Relaxed structures from a DFT study of these cases:
- an inhibitor layer of aniline (bound by aniline + OH* → C6H6N* + H2O) on amorphous MoO3 with 4.1 OH per nm² (a model of molybdenum's native oxide)
- a full inhibitor layer of aniline (bound by aniline + OH* → C6H6N* + H2O) on amorphous MoO3 with 4.1 OH per nm² (a model of molybdenum's native oxide)

They can include metastable forms and reference structures, such as a clean host or a free molecule. Learned potentials proposed many of the starting structures, and made any amorphous part.

A slab (C12H16Mo24N2O73), relaxed in r2SCAN+rVV10 with the first 43 atoms held:
127
Lattice="13 0 0 -6.5 11.2583 0 0 0 32.5" pbc="T T F"
O -2.151 4.494 6
O -0.95 9.185 7.229
O 8.567 1.091 7.396
Mo -2.117 4.834 7.626
O -1.539 6.527 7.747
O 6.435 5.624 7.984
O 9.152 5.327 8.115
O -0.499 4.087 8.322
O 10.257 3.019 8.43
O 5.813 8.746 8.506
O 2.169 2.164 8.592
O 3.189 4.625 8.637
Mo -1.074 8.255 8.609
O 0.763 7.199 8.722
Mo 8.963 1.84 8.828
O 2.924 8.847 8.979
O 7.749 3.328 9.081
Mo 7.602 5.463 9.164
O -2.623 8.65 9.317
O 4.824 2.537 9.488
Mo 2.947 3.269 9.6
O 0.022 9.267 9.84
O 9.829 0.616 9.915
O -0.38 1.605 9.937
O 7.693 7.056 9.885
Mo 1.635 8.255 9.87
Mo -0.291 3.282 9.985
O -5.095 9.765 10.029
O 7.378 1.193 10.089
Mo 6.277 8.704 10.109
O -2.503 11.09 10.23
Mo 6.331 2.698 10.397
O 1.331 3.843 10.587
O 6.424 4.612 10.554
O -1.199 6.78 10.633
O 5.244 7.024 10.683
O 5.21 9.742 10.908
Mo -3.538 9.984 10.949
O 9.081 5.018 10.977
O -1.529 3.874 11.064
O 2.178 7.141 11.236
O 3.85 4.557 11.278
O 2.118 9.838 11.312
O 2.992 2.05 11.42
Mo 9.044 0.245 11.622
O 9.094 2.443 11.696
Mo 4.897 5.77 11.892
O -2.717 8.581 11.991
O 5.997 2.476 12.064
Mo 9.675 4.041 12.28
Mo -1.513 7.218 12.262
O -4.119 10.89 12.334
O 7.058 8.281 12.436
O 10.318 0.178 12.7
O 7.551 0.523 12.842
O 0.136 7.77 12.762
O -2.118 5.698 12.915
Mo 2.723 1.687 13.104
O 0.819 1.926 13.085
O 6.12 5.101 13.098
O 3.928 6.679 13.079
Mo 1.967 7.195 13.243
O 4.567 0.774 13.367
O 11.086 3.031 13.511
O 8.612 4.368 13.628
O 3.274 3.091 13.848
Mo 6.219 1.156 13.884
O 1.519 5.805 14.088
Mo 7.088 8.361 14.173
Mo -0.565 2.195 14.297
O 2.271 8.452 14.33
O -1.878 7.813 14.48
O 6.517 2.794 14.63
O -4.434 9.072 14.777
O 5.726 9.263 14.831
O 2.406 0.685 14.892
Mo 6.683 4.706 14.897
O 7.148 6.669 14.888
O 11.935 0.683 15.028
O 6.361 0.115 15.231
O 0.052 3.189 15.534
O 5.254 4.898 15.723
H -1.388 10.585 15.709
H 9.704 0.455 15.752
H -0.856 4.572 15.847
H 8.472 6.74 15.947
O -1.626 5.168 16.011
O -2.243 10.13 15.951
Mo -2.416 8.149 16.081
O 7.919 4.535 16.236
N 3.319 10.853 16.288
O 10.06 2.783 16.402
O -3.662 6.677 16.412
Mo -4.071 11.001 16.407
Mo 5.194 10.425 16.576
Mo 9.824 4.446 16.736
O -5.81 10.732 16.688
H 8.087 1.407 17.067
O -1.146 7.764 17.088
C 2.24 10.616 17.133
H 2.651 8.521 17.377
O -3.781 9.153 17.38
C 7.906 0.427 17.494
O 5.174 9.031 17.518
O 2.929 0.832 17.576
H -4.583 8.687 17.64
C 2.02 9.346 17.679
H 11.02 1.339 17.77
N 11.631 0.552 17.981
C 6.875 0.228 18.398
O 9.911 4.572 18.413
C 0.983 9.16 18.574
H 6.235 1.057 18.673
C 0.158 10.224 18.937
C 12.5 0.833 19.016
H 0.8 8.173 18.977
H -1.056 2.915 19.089
H 6.711 10.072 19.241
C -0.425 2.143 19.519
H -0.659 10.063 19.629
C -6.202 11.092 19.594
C 0.451 2.445 20.545
C 1.167 0.15 20.623
H 0.509 3.462 20.914
C 1.258 1.455 21.097
H -4.72 10.629 21.06
H 1.949 1.697 21.895

A slab (C18H21Mo24N3O72), relaxed in r2SCAN+rVV10 with the first 43 atoms held:
138
Lattice="13 0 0 -6.5 11.2583 0 0 0 32.5" pbc="T T F"
O -2.151 4.494 6
O -0.95 9.185 7.229
O 8.567 1.091 7.396
Mo -2.117 4.834 7.626
O -1.539 6.527 7.747
O 6.435 5.624 7.984
O 9.152 5.327 8.115
O -0.499 4.087 8.322
O 10.257 3.019 8.43
O 5.813 8.746 8.506
O 2.169 2.164 8.592
O 3.189 4.625 8.637
Mo -1.074 8.255 8.609
O 0.763 7.199 8.722
Mo 8.963 1.84 8.828
O 2.924 8.847 8.979
O 7.749 3.328 9.081
Mo 7.602 5.463 9.164
O -2.623 8.65 9.317
O 4.824 2.537 9.488
Mo 2.947 3.269 9.6
O 0.022 9.267 9.84
O 9.829 0.616 9.915
O -0.38 1.605 9.937
O 7.693 7.056 9.885
Mo 1.635 8.255 9.87
Mo -0.291 3.282 9.985
O -5.095 9.765 10.029
O 7.378 1.193 10.089
Mo 6.277 8.704 10.109
O -2.503 11.09 10.23
Mo 6.331 2.698 10.397
O 1.331 3.843 10.587
O 6.424 4.612 10.554
O -1.199 6.78 10.633
O 5.244 7.024 10.683
O 5.21 9.742 10.908
Mo -3.538 9.984 10.949
O 9.081 5.018 10.977
O -1.529 3.874 11.064
O 2.178 7.141 11.236
O 3.85 4.557 11.278
O 2.118 9.838 11.312
O 2.991 2.053 11.425
Mo 9.035 0.247 11.622
O 9.08 2.441 11.686
Mo 4.897 5.771 11.901
O -2.712 8.585 11.989
O 5.989 2.467 12.062
Mo 9.665 4.033 12.279
Mo -1.51 7.218 12.256
O -4.119 10.889 12.338
O 7.079 8.286 12.455
O 10.303 0.186 12.708
O 7.536 0.52 12.841
O 0.135 7.766 12.758
O -2.125 5.708 12.936
Mo 2.704 1.685 13.1
O 0.801 1.923 13.062
O 6.113 5.134 13.101
O 3.919 6.693 13.086
Mo 1.988 7.226 13.248
O 4.538 0.788 13.394
O 11.084 3.039 13.477
O 8.585 4.36 13.609
Mo 6.206 1.158 13.884
O 3.229 3.088 13.865
O 1.521 5.877 14.155
Mo 7.118 8.355 14.188
Mo -0.564 2.228 14.288
O 2.269 8.529 14.286
O -1.876 7.84 14.447
O 6.508 2.784 14.636
O -4.401 9.085 14.791
O 5.738 9.242 14.841
O 2.339 0.687 14.922
Mo 6.723 4.7 14.93
O 7.227 6.672 14.896
O 11.974 0.709 15.037
O 6.339 0.105 15.228
O 0.094 3.242 15.48
H 9.782 0.583 15.669
O 5.28 4.924 15.736
H -1.39 10.645 15.728
H 8.651 6.586 15.892
Mo -2.377 8.204 16.046
O -2.251 10.167 15.952
O 10.13 2.998 16.204
O 7.919 4.546 16.242
N 3.313 10.989 16.23
H -0.678 4.614 16.449
O -3.479 6.551 16.362
Mo -4.118 10.971 16.404
Mo 5.151 10.431 16.547
O -5.844 10.637 16.712
H 8.243 1.719 16.884
Mo 9.886 4.498 17.005
H 1.345 5.255 17.017
O -1.045 7.871 16.992
C 2.204 10.883 17.062
N -1.24 4.944 17.244
C 7.965 0.783 17.354
H 2.409 8.769 17.404
O -3.773 9.081 17.365
O 4.987 9.04 17.48
O 2.867 0.776 17.604
H -4.583 8.61 17.59
C 1.851 9.664 17.65
H 11.068 1.369 17.758
N 11.634 0.55 17.967
C 0.96 5.551 17.987
C 6.897 0.722 18.233
C -0.42 5.466 18.233
H 6.332 1.62 18.453
C 0.773 9.615 18.516
O 9.443 4.263 18.615
H 2.877 6.052 18.783
C 0.042 10.766 18.809
C 12.522 0.788 18.998
H -0.885 2.899 19.026
C 1.813 5.996 18.982
H 0.49 8.667 18.955
H 6.594 9.987 19.259
C -0.308 2.098 19.473
C -0.929 5.861 19.478
H -0.808 10.712 19.479
C -6.247 11.006 19.591
H -1.994 5.81 19.665
C 1.311 6.37 20.226
C 0.6 2.365 20.481
C -0.06 6.301 20.464
C 1.152 0.027 20.606
H 0.733 3.387 20.817
C 1.342 1.333 21.048
H 1.98 6.726 20.999
H -4.786 10.475 21.056
H -0.457 6.6 21.427
H 2.059 1.543 21.831

A slab (C24H26Mo24N4O71), relaxed in r2SCAN+rVV10 with the first 43 atoms held:
149
Lattice="13 0 0 -6.5 11.2583 0 0 0 32.5" pbc="T T F"
O -2.151 4.494 6
O -0.95 9.185 7.229
O 8.567 1.091 7.396
Mo -2.117 4.834 7.626
O -1.539 6.527 7.747
O 6.435 5.624 7.984
O 9.152 5.327 8.115
O -0.499 4.087 8.322
O 10.257 3.019 8.43
O 5.813 8.746 8.506
O 2.169 2.164 8.592
O 3.189 4.625 8.637
Mo -1.074 8.255 8.609
O 0.763 7.199 8.722
Mo 8.963 1.84 8.828
O 2.924 8.847 8.979
O 7.749 3.328 9.081
Mo 7.602 5.463 9.164
O -2.623 8.65 9.317
O 4.824 2.537 9.488
Mo 2.947 3.269 9.6
O 0.022 9.267 9.84
O 9.829 0.616 9.915
O -0.38 1.605 9.937
O 7.693 7.056 9.885
Mo 1.635 8.255 9.87
Mo -0.291 3.282 9.985
O -5.095 9.765 10.029
O 7.378 1.193 10.089
Mo 6.277 8.704 10.109
O -2.503 11.09 10.23
Mo 6.331 2.698 10.397
O 1.331 3.843 10.587
O 6.424 4.612 10.554
O -1.199 6.78 10.633
O 5.244 7.024 10.683
O 5.21 9.742 10.908
Mo -3.538 9.984 10.949
O 9.081 5.018 10.977
O -1.529 3.874 11.064
O 2.178 7.141 11.236
O 3.85 4.557 11.278
O 2.118 9.838 11.312
O 2.98 2.052 11.434
Mo 9.033 0.247 11.621
O 9.09 2.439 11.684
Mo 4.899 5.77 11.9
O -2.712 8.587 11.983
O 6.001 2.472 12.064
Mo 9.67 4.033 12.277
Mo -1.511 7.222 12.255
O -4.12 10.887 12.341
O 7.123 8.281 12.42
O 10.306 0.182 12.701
O 0.137 7.758 12.756
O 7.553 0.525 12.87
O -2.135 5.721 12.942
Mo 2.719 1.677 13.113
O 0.815 1.904 13.119
O 6.124 5.151 13.097
O 3.917 6.686 13.088
Mo 1.983 7.195 13.248
O 4.56 0.769 13.35
O 11.103 3.059 13.477
O 8.586 4.346 13.608
Mo 6.203 1.161 13.892
O 3.263 3.077 13.868
O 1.508 5.826 14.119
Mo 7.149 8.346 14.153
Mo -0.581 2.207 14.308
O 2.247 8.478 14.315
O -1.873 7.896 14.431
O 6.479 2.798 14.638
O -4.412 9.143 14.774
O 5.731 9.184 14.788
Mo 6.739 4.704 14.927
O 7.309 6.671 14.872
O 2.448 0.681 14.953
O 11.91 0.671 14.988
O 6.308 0.126 15.252
H 9.686 0.353 15.443
O 0.069 3.168 15.549
O 5.304 4.988 15.731
H 8.775 6.489 15.785
H -1.41 10.62 15.791
Mo -2.314 8.159 16.068
O -2.227 10.124 16.106
N 3.255 10.831 16.095
O 10.153 2.967 16.201
O 7.926 4.529 16.241
O -3.36 6.437 16.262
Mo -4.154 10.925 16.414
Mo 5.108 10.364 16.475
H -0.643 4.514 16.587
O -5.906 10.692 16.629
H 8.335 1.658 16.78
Mo 9.9 4.452 17.025
O -0.964 7.792 16.981
C 2.209 10.811 17.016
H -4.838 8.406 17.063
C 8.075 0.763 17.334
H 1.366 5.085 17.272
N -3.977 8.879 17.323
N -1.233 4.86 17.353
H 2.327 8.704 17.42
O 5.059 8.992 17.451
H 10.931 1.292 17.642
O 2.818 0.631 17.704
C 1.862 9.642 17.698
N 11.487 0.476 17.893
C 0.935 5.426 18.207
C 7.157 0.815 18.369
C -0.459 5.39 18.373
H 6.695 1.76 18.627
O 9.381 4.211 18.615
C -3.764 8.637 18.711
C 0.919 9.698 18.711
H 7.648 7.188 18.834
H -2.143 10.03 18.887
C 12.288 0.712 18.99
H -1.268 2.789 19.107
H 2.817 5.905 19.095
C 0.337 10.915 19.066
C 1.742 5.884 19.233
H 0.636 8.787 19.225
H 6.503 9.945 19.172
C 8.438 7.702 19.374
C -2.752 9.299 19.403
C -0.664 2.003 19.545
C -1.029 5.848 19.567
C 6.552 10.948 19.574
H -2.105 5.854 19.689
H -0.37 10.962 19.885
C 1.179 6.314 20.432
C 0.154 2.269 20.627
C -0.205 6.296 20.589
C 8.652 7.437 20.72
C -2.54 9.019 20.743
C -5.645 11.223 20.666
H 0.196 3.277 21.024
H -5.058 10.425 21.105
C 0.923 1.253 21.19
H 1.813 6.677 21.232
H 8.026 6.711 21.224
H -1.748 9.535 21.276
C -3.336 8.092 21.41
H -0.652 6.646 21.511
H 1.57 1.464 22.033
H -3.17 7.885 22.46

A slab (C30H31Mo24N5O70), relaxed in r2SCAN+rVV10 with the first 43 atoms held:
160
Lattice="13 0 0 -6.5 11.2583 0 0 0 32.5" pbc="T T F"
O -2.151 4.494 6
O -0.95 9.185 7.229
O 8.567 1.091 7.396
Mo -2.117 4.834 7.626
O -1.539 6.527 7.747
O 6.435 5.624 7.984
O 9.152 5.327 8.115
O -0.499 4.087 8.322
O 10.257 3.019 8.43
O 5.813 8.746 8.506
O 2.169 2.164 8.592
O 3.189 4.625 8.637
Mo -1.074 8.255 8.609
O 0.763 7.199 8.722
Mo 8.963 1.84 8.828
O 2.924 8.847 8.979
O 7.749 3.328 9.081
Mo 7.602 5.463 9.164
O -2.623 8.65 9.317
O 4.824 2.537 9.488
Mo 2.947 3.269 9.6
O 0.022 9.267 9.84
O 9.829 0.616 9.915
O -0.38 1.605 9.937
O 7.693 7.056 9.885
Mo 1.635 8.255 9.87
Mo -0.291 3.282 9.985
O -5.095 9.765 10.029
O 7.378 1.193 10.089
Mo 6.277 8.704 10.109
O -2.503 11.09 10.23
Mo 6.331 2.698 10.397
O 1.331 3.843 10.587
O 6.424 4.612 10.554
O -1.199 6.78 10.633
O 5.244 7.024 10.683
O 5.21 9.742 10.908
Mo -3.538 9.984 10.949
O 9.081 5.018 10.977
O -1.529 3.874 11.064
O 2.178 7.141 11.236
O 3.85 4.557 11.278
O 2.118 9.838 11.312
O 3.003 2.015 11.371
Mo 9.019 0.255 11.626
O 9.1 2.445 11.676
Mo 4.88 5.783 11.887
O -2.713 8.572 11.998
O 6.019 2.504 12.065
Mo 9.674 4.032 12.28
Mo -1.532 7.202 12.265
O -4.088 10.867 12.35
O 7.212 8.325 12.48
O 10.327 0.206 12.667
O 0.1 7.743 12.807
O 7.547 0.551 12.859
O 0.743 1.694 12.947
O -2.118 5.676 12.941
Mo 2.673 1.691 13.055
O 6.147 5.176 13.057
O 3.918 6.694 13.083
Mo 1.971 7.214 13.235
O 4.586 0.865 13.379
O 11.1 3.008 13.537
O 8.611 4.325 13.64
O 3.071 3.165 13.758
Mo 6.226 1.245 13.91
O 1.548 5.838 14.118
Mo -0.623 1.941 14.193
Mo 7.237 8.349 14.22
O 2.246 8.504 14.289
O 6.303 2.927 14.593
O -2.054 7.801 14.587
O 2.467 0.751 14.823
O 5.798 9.137 14.833
Mo 6.631 4.82 14.876
O 7.376 6.629 14.885
O -4.411 9.205 14.932
O 11.744 0.497 15.022
O 6.369 0.274 15.315
O 8.975 1.816 15.409
O 0.192 2.789 15.389
H -2.063 4.348 15.407
O 5.218 5.192 15.675
H -0.228 5.6 15.671
H 2.98 10.846 15.679
H -1.412 10.766 15.764
O -2.252 10.309 16.041
Mo -2.37 8.286 16.227
O 7.765 4.315 16.287
H 8.844 6.475 16.337
N 3.391 10.163 16.32
N -2.215 4.053 16.375
Mo -4.064 11.203 16.416
Mo 9.134 3.061 16.576
Mo 5.311 10.323 16.605
C -0.124 5.186 16.666
O -5.839 11.095 16.652
N -3.369 6.733 16.933
H 1.813 6.013 16.961
O -0.95 8.142 17.116
H 7.842 0.276 17.201
C -1.132 4.365 17.186
C 2.517 9.741 17.317
C 1.028 5.407 17.394
H -4.833 8.869 17.432
O 2.953 1.071 17.549
O 5.808 8.988 17.525
N -3.936 9.341 17.542
H 3.504 7.866 17.663
C 1.524 10.627 17.758
H 7.327 5.922 17.99
C 2.741 8.55 18.015
N 11.26 0.212 18.125
H 10.287 0.508 18.092
O 9.056 2.409 18.14
C -3.579 6.349 18.258
C -1.002 3.822 18.467
C 1.182 4.82 18.647
C 8.159 5.902 18.682
H -1.777 10.375 18.702
H 0.834 0.097 18.89
H -1.794 3.213 18.881
H -1.56 6.764 18.888
C -3.679 9.428 18.942
C 0.833 10.359 18.929
C 0.159 4.042 19.185
H 2.105 4.954 19.199
C -2.531 6.392 19.191
C 2.005 8.272 19.152
H 0.12 11.088 19.294
C 11.787 0.534 19.363
C -2.495 9.993 19.414
H 7.447 8.535 19.492
C 1.063 9.182 19.627
C 0.151 0.428 19.654
H 2.173 7.345 19.685
C -4.618 8.944 19.856
C 7.967 5.463 19.982
H 9.857 1.087 20.145
H 0.27 3.585 20.161
H 6.986 5.117 20.287
C 10.914 1 20.367
C -2.739 5.959 20.489
H 0.507 8.963 20.53
C -2.247 10.048 20.776
C 0.631 0.782 20.904
C 9.018 5.482 20.892
H 1.693 0.694 21.101
H -1.326 10.496 21.132
H -1.915 5.991 21.193
C -4.354 8.987 21.216
C 11.404 1.35 21.611
C -3.167 9.535 21.686
C -0.233 1.244 21.89
H 8.865 5.145 21.91
H 7.911 8.597 21.909
H 10.719 1.707 22.371
H -2.963 9.572 22.749
H 0.147 1.521 22.865

A slab (H6Mo24O75), relaxed in r2SCAN+rVV10 with the first 43 atoms held:
105
Lattice="13 0 0 -6.5 11.2583 0 0 0 32.5" pbc="T T F"
O -2.151 4.494 6
O -0.95 9.185 7.229
O 8.567 1.091 7.396
Mo -2.117 4.834 7.626
O -1.539 6.527 7.747
O 6.435 5.624 7.984
O 9.152 5.327 8.115
O -0.499 4.087 8.322
O 10.257 3.019 8.43
O 5.813 8.746 8.506
O 2.169 2.164 8.592
O 3.189 4.625 8.637
Mo -1.074 8.255 8.609
O 0.763 7.199 8.722
Mo 8.963 1.84 8.828
O 2.924 8.847 8.979
O 7.749 3.328 9.081
Mo 7.602 5.463 9.164
O -2.623 8.65 9.317
O 4.824 2.537 9.488
Mo 2.947 3.269 9.6
O 0.022 9.267 9.84
O 9.829 0.616 9.915
O -0.38 1.605 9.937
O 7.693 7.056 9.885
Mo 1.635 8.255 9.87
Mo -0.291 3.282 9.985
O -5.095 9.765 10.029
O 7.378 1.193 10.089
Mo 6.277 8.704 10.109
O -2.503 11.09 10.23
Mo 6.331 2.698 10.397
O 1.331 3.843 10.587
O 6.424 4.612 10.554
O -1.199 6.78 10.633
O 5.244 7.024 10.683
O 5.21 9.742 10.908
Mo -3.538 9.984 10.949
O 9.081 5.018 10.977
O -1.529 3.874 11.064
O 2.178 7.141 11.236
O 3.85 4.557 11.278
O 2.118 9.838 11.312
O 3.04 2.05 11.443
Mo 9.025 0.251 11.621
O 9.073 2.45 11.705
Mo 4.909 5.761 11.885
O -2.713 8.59 11.975
O 5.971 2.444 12.055
Mo 9.672 4.039 12.279
Mo -1.509 7.234 12.258
O -4.088 10.901 12.346
O 7.112 8.265 12.359
O 10.324 0.198 12.664
O 7.534 0.508 12.844
O 0.16 7.738 12.773
O -2.138 5.749 12.935
O 0.856 2.054 13.009
Mo 2.752 1.696 13.126
O 6.124 5.123 13.098
O 3.916 6.667 13.073
Mo 1.947 7.057 13.214
O 11.1 3.103 13.497
O 4.567 0.716 13.594
O 8.613 4.396 13.618
O 1.478 5.565 13.831
O 3.347 3.079 13.87
Mo 6.281 1.161 13.98
Mo 7.062 8.375 14.095
Mo -0.518 2.274 14.241
O -1.89 8.007 14.44
O 2.2 8.165 14.495
O 6.564 2.85 14.622
O 5.659 9.275 14.648
O -4.509 9.133 14.745
O 11.969 0.742 14.907
O 2.155 0.757 14.881
Mo 6.731 4.738 14.905
O 7.146 6.714 14.854
H -2.251 10.71 14.911
H 2.845 9.495 15.056
O 6.576 0.23 15.34
O 3.308 10.329 15.359
O 0.062 3.245 15.512
O 5.312 4.925 15.749
O -2.47 10.367 15.801
H -0.826 4.683 15.87
H 8.498 6.857 15.928
O -1.572 5.305 16.037
Mo -2.47 8.358 16.025
O 7.996 4.627 16.219
Mo 4.868 10.439 16.287
O -3.626 6.826 16.374
Mo -4.382 11.064 16.405
O 10.181 2.917 16.571
O -6.11 10.68 16.621
Mo 9.881 4.593 16.789
O -1.187 8.089 17.049
H 10.67 1.434 17.147
O 4.861 9.084 17.264
O 10.924 0.518 17.446
O -3.829 9.317 17.364
O 2.472 0.918 17.598
H -4.502 8.815 17.836
O 9.91 4.848 18.445

A slab (C18H21Mo24N3O72), relaxed in r2SCAN+rVV10 with the first 43 atoms held:
138
Lattice="13 0 0 -6.5 11.2583 0 0 0 32.5" pbc="T T F"
O -2.151 4.494 6
O -0.95 9.185 7.229
O 8.567 1.091 7.396
Mo -2.117 4.834 7.626
O -1.539 6.527 7.747
O 6.435 5.624 7.984
O 9.152 5.327 8.115
O -0.499 4.087 8.322
O 10.257 3.019 8.43
O 5.813 8.746 8.506
O 2.169 2.164 8.592
O 3.189 4.625 8.637
Mo -1.074 8.255 8.609
O 0.763 7.199 8.722
Mo 8.963 1.84 8.828
O 2.924 8.847 8.979
O 7.749 3.328 9.081
Mo 7.602 5.463 9.164
O -2.623 8.65 9.317
O 4.824 2.537 9.488
Mo 2.947 3.269 9.6
O 0.022 9.267 9.84
O 9.829 0.616 9.915
O -0.38 1.605 9.937
O 7.693 7.056 9.885
Mo 1.635 8.255 9.87
Mo -0.291 3.282 9.985
O -5.095 9.765 10.029
O 7.378 1.193 10.089
Mo 6.277 8.704 10.109
O -2.503 11.09 10.23
Mo 6.331 2.698 10.397
O 1.331 3.843 10.587
O 6.424 4.612 10.554
O -1.199 6.78 10.633
O 5.244 7.024 10.683
O 5.21 9.742 10.908
Mo -3.538 9.984 10.949
O 9.081 5.018 10.977
O -1.529 3.874 11.064
O 2.178 7.141 11.236
O 3.85 4.557 11.278
O 2.118 9.838 11.312
O 2.989 2.053 11.425
Mo 9.037 0.247 11.622
O 9.083 2.44 11.685
Mo 4.896 5.772 11.9
O -2.711 8.585 11.989
O 5.99 2.467 12.063
Mo 9.665 4.033 12.279
Mo -1.511 7.217 12.256
O -4.12 10.89 12.338
O 7.084 8.286 12.453
O 10.306 0.184 12.707
O 7.54 0.521 12.843
O 0.134 7.765 12.758
O -2.126 5.707 12.934
Mo 2.708 1.685 13.101
O 0.806 1.927 13.078
O 6.114 5.134 13.099
O 3.919 6.693 13.086
Mo 1.987 7.223 13.248
O 4.542 0.781 13.385
O 11.086 3.04 13.479
O 8.584 4.357 13.608
Mo 6.206 1.157 13.883
O 3.243 3.084 13.865
O 1.52 5.871 14.149
Mo 7.123 8.354 14.187
Mo -0.565 2.233 14.298
O 2.266 8.523 14.29
O -1.878 7.833 14.449
O 6.503 2.784 14.636
O -4.397 9.085 14.79
O 5.743 9.242 14.838
O 2.358 0.683 14.925
Mo 6.718 4.7 14.927
O 7.229 6.671 14.893
O 11.972 0.712 15.043
O 6.339 0.105 15.228
O 0.084 3.247 15.495
H 9.781 0.562 15.668
O 5.275 4.928 15.731
H -1.382 10.634 15.731
H 8.655 6.576 15.895
O -2.24 10.155 15.964
Mo -2.373 8.192 16.051
O 10.124 2.991 16.212
O 7.913 4.543 16.241
N 3.318 10.97 16.231
O -3.477 6.54 16.368
Mo -4.109 10.965 16.405
H -0.678 4.593 16.51
Mo 5.159 10.423 16.548
O -5.838 10.642 16.707
H 8.244 1.693 16.899
Mo 9.871 4.485 17.018
O -1.042 7.846 16.994
C 2.21 10.857 17.064
H 1.339 5.197 17.152
N -1.257 4.926 17.29
C 7.969 0.753 17.364
H 2.421 8.743 17.394
O -3.773 9.071 17.364
O 5.011 9.03 17.48
O 2.879 0.767 17.607
H -4.585 8.6 17.585
C 1.861 9.635 17.647
H 11.055 1.35 17.773
N 11.63 0.536 17.975
C 0.924 5.515 18.102
C 6.902 0.685 18.244
C -0.466 5.452 18.299
H 6.336 1.581 18.471
C 0.785 9.577 18.514
O 9.406 4.242 18.621
C 0.052 10.726 18.815
H 0.505 8.627 18.949
C 12.518 0.776 19.006
H 2.818 6.004 18.959
H -0.939 2.877 19.077
C 1.747 5.965 19.12
H 6.634 9.984 19.233
C -0.337 2.081 19.502
C -1.012 5.875 19.519
H -0.797 10.666 19.486
C -6.224 11.001 19.578
H -2.084 5.841 19.668
C 1.206 6.366 20.339
C 0.576 2.353 20.504
C -0.173 6.32 20.529
C 1.181 0.026 20.586
H 0.69 3.372 20.856
C 1.349 1.329 21.045
H -4.733 10.48 21.015
H 1.852 6.726 21.13
H -0.601 6.64 21.471
H 2.075 1.544 21.819
